Relaxed surfaces of SrKPtRh3Bi4 (P-1)

Miller indices refer to the conventional cell with roughly a = 4.8 Å, b = 9.7 Å, c = 10.4 Å, alpha = 88.0°, beta = 89.3°, gamma = 91.6°. A slab's termination, or an adsorbate's site, needn't be the most stable one. Unless it was free, the lattice is the bulk crystal's, which may come from another functional.

A (010) slab (16 Bi, 4 K, 4 Pt, 12 Rh and 4 Sr atoms), relaxed in r2SCAN+rVV10:
40
Lattice="4.7511 0 0 -0.1037 10.4197 0 0 0 33.3109" pbc="T T F"
Bi 0.921 0.867 7.753
K 0.849 7.561 7.946
Bi 3.231 4.661 8.01
Rh 0.856 3.469 8.299
Rh 3.198 10.331 8.63
Pt 0.824 10.036 10.214
Sr 3.287 2.08 10.549
Bi 0.859 4.827 10.547
Rh 3.233 6.042 10.52
Bi 3.204 8.725 10.752
Bi 0.978 0.668 12.868
Rh 0.852 3.39 12.851
Bi 3.228 4.705 12.961
Sr 0.857 7.366 13.123
Pt 3.279 9.792 13.386
Rh 1.048 9.712 15.239
K 3.171 1.975 15.345
Bi 0.82 4.498 15.407
Rh 3.198 5.826 15.438
Bi 3.379 8.486 15.762
Bi 0.563 0.585 17.549
Rh 0.744 3.245 17.873
Bi 3.122 4.574 17.904
K 0.771 7.097 17.966
Rh 2.79 9.779 18.072
Pt 0.56 9.699 19.925
Sr 3.085 1.706 20.188
Bi 0.714 4.367 20.35
Bi 2.965 8.403 20.443
Rh 3.09 5.681 20.46
Bi 0.738 0.347 22.559
Rh 0.709 3.03 22.791
Bi 3.083 4.245 22.764
Sr 0.655 6.991 22.762
Pt 3.015 9.455 23.097
Rh 0.641 9.16 24.681
Rh 3.086 5.603 25.012
Bi 0.712 4.411 25.301
K 3.093 1.511 25.365
Bi 3.021 8.205 25.558

A (01-1) slab (16 Bi, 4 K, 4 Pt, 12 Rh and 4 Sr atoms), relaxed in r2SCAN+rVV10 with the first 16 atoms held:
40
Lattice="4.7511 0 0 0.1314 14.6069 0 0 0 29.2231" pbc="T T F"
Rh 3.439 2.219 12.069
Rh 1.104 13.288 12.144
Sr 3.441 10.581 12.868
Bi 3.481 14.256 13.068
Pt 3.554 6.545 13.176
Bi 1.145 7.87 13.645
Bi 3.594 3.981 14.09
Rh 1.259 5.254 14.482
Bi 1.053 12.506 14.741
K 1.004 1.494 14.806
Rh 1.01 9.873 15.453
Rh 3.43 13.388 15.721
K 3.305 7.159 16.368
Bi 3.387 10.754 16.433
Rh 3.05 3.399 16.692
Bi 0.714 4.672 17.083
Bi 1.09 4.996 7.699
K 1.108 8.565 7.846
Rh 1.074 2.472 8.677
Rh 3.47 5.747 8.826
K 3.524 14.086 9.071
Bi 3.45 3.158 9.514
Rh 3.487 10.295 9.978
Bi 1.111 11.563 10.03
Bi 3.475 7.678 10.619
Bi 1.055 1.252 11.12
Pt 1.099 9.031 11.066
Sr 1.101 4.957 11.343
Bi 3.171 0.775 17.535
Pt 0.759 2.108 18.023
Bi 0.969 8.994 18.156
Sr 0.995 12.678 18.212
Rh 3.349 9.825 19.042
Rh 0.872 6.449 19.07
Sr 3.176 3.811 19.655
Bi 3.256 7.301 20.144
Pt 3.385 14.292 20.139
Bi 0.875 0.96 20.591
Bi 3.385 11.666 20.993
Rh 1.005 12.939 21.023

A (011) slab (16 Bi, 4 K, 4 Pt, 12 Rh and 4 Sr atoms), relaxed in r2SCAN+rVV10:
40
Lattice="4.7511 0 0 -0.3388 13.9511 0 0 0 30.1716" pbc="T T F"
Bi 1.176 7.785 7.928
K 3.237 10.734 8.341
Bi 3.357 0.382 8.627
Pt 3.559 7.523 9.176
Rh 0.651 13.451 9.65
Rh 3.375 2.868 9.766
Rh 1.189 8.769 10.449
Bi 0.999 1.999 10.505
Sr 1.036 5.562 10.573
Bi 0.581 11.281 11.145
Bi 3.5 8.268 11.728
Sr 3.399 0.008 12.31
Bi 3.367 3.55 12.37
Rh 2.923 10.815 12.42
Rh 0.988 2.522 13.19
Rh 3.317 6.11 13.321
Pt 0.615 12.007 13.783
Bi 0.938 5.132 14.212
K 0.884 8.808 14.242
Bi 1.119 0.579 15.084
Bi 3.03 11.487 15.087
K 3.266 3.258 15.93
Bi 3.211 6.934 15.96
Pt 3.534 0.06 16.388
Rh 0.833 5.957 16.851
Rh 3.162 9.544 16.981
Rh 1.226 1.251 17.752
Bi 0.782 8.517 17.801
Sr 0.75 12.058 17.861
Bi 0.65 3.799 18.444
Bi 3.569 0.786 19.027
Sr 3.114 6.504 19.599
Rh 2.961 3.297 19.722
Bi 3.151 10.068 19.667
Rh 0.774 9.198 20.406
Rh 3.159 12.567 20.521
Pt 0.59 4.544 20.996
Bi 0.792 11.685 21.545
K 0.913 1.333 21.83
Bi 2.974 4.282 22.244

A (100) slab (24 Bi, 6 K, 6 Pt, 18 Rh and 6 Sr atoms), relaxed in r2SCAN+rVV10:
60
Lattice="9.7715 0 0 0.4767 10.4093 0 0 0 27.8696" pbc="T T F"
K 6.239 2.479 7.714
Bi 8.838 5.4 7.723
Bi 3.852 5.6 7.741
Bi 6.338 9.213 7.89
Bi 1.682 9.407 7.895
Rh 1.409 6.743 8.031
Rh 6.407 6.546 8.052
Sr 1.48 2.555 8.3
Pt 8.89 10.145 8.443
Rh 3.613 0.051 8.594
Rh 3.755 4.138 10.115
Rh 8.801 4.023 10.151
Bi 6.288 5.096 10.234
Rh 6.198 0.026 10.296
Bi 1.376 5.366 10.288
K 3.86 7.896 10.381
Sr 8.72 7.88 10.4
Pt 1.494 0.189 10.46
Bi 8.646 1.362 10.529
Bi 3.953 1.506 10.703
Rh 6.248 6.391 12.64
Bi 6.064 9.082 12.63
Bi 8.663 5.154 12.688
Bi 3.734 5.265 12.701
Rh 1.25 6.541 12.696
Sr 1.31 2.676 12.848
Bi 1.308 9.268 12.788
Pt 8.447 10.373 12.753
Rh 3.305 0.151 12.948
K 6.188 2.701 12.864
Rh 6.123 0.007 14.921
K 3.717 7.866 15.005
Sr 8.595 7.891 15.021
Pt 1.458 0.194 15.116
Bi 8.597 1.3 15.082
Bi 3.842 1.485 15.24
Rh 8.655 4.026 15.174
Rh 3.657 4.176 15.229
Bi 6.171 5.302 15.168
Bi 1.243 5.413 15.181
Bi 5.952 9.061 17.167
Bi 1.259 9.205 17.341
Pt 8.411 10.378 17.41
Sr 1.186 2.687 17.469
K 6.045 2.671 17.488
Rh 3.23 0.131 17.574
Bi 8.53 5.201 17.582
Bi 3.617 5.472 17.636
Rh 1.104 6.544 17.719
Rh 6.151 6.429 17.755
Rh 5.815 0.107 19.276
Pt 1.016 0.422 19.426
Sr 8.425 8.012 19.57
Rh 8.496 3.825 19.839
Rh 3.498 4.021 19.818
Bi 8.223 1.16 19.974
Bi 3.567 1.354 19.979
Bi 6.054 4.967 20.129
Bi 1.067 5.167 20.146
K 3.666 8.088 20.155
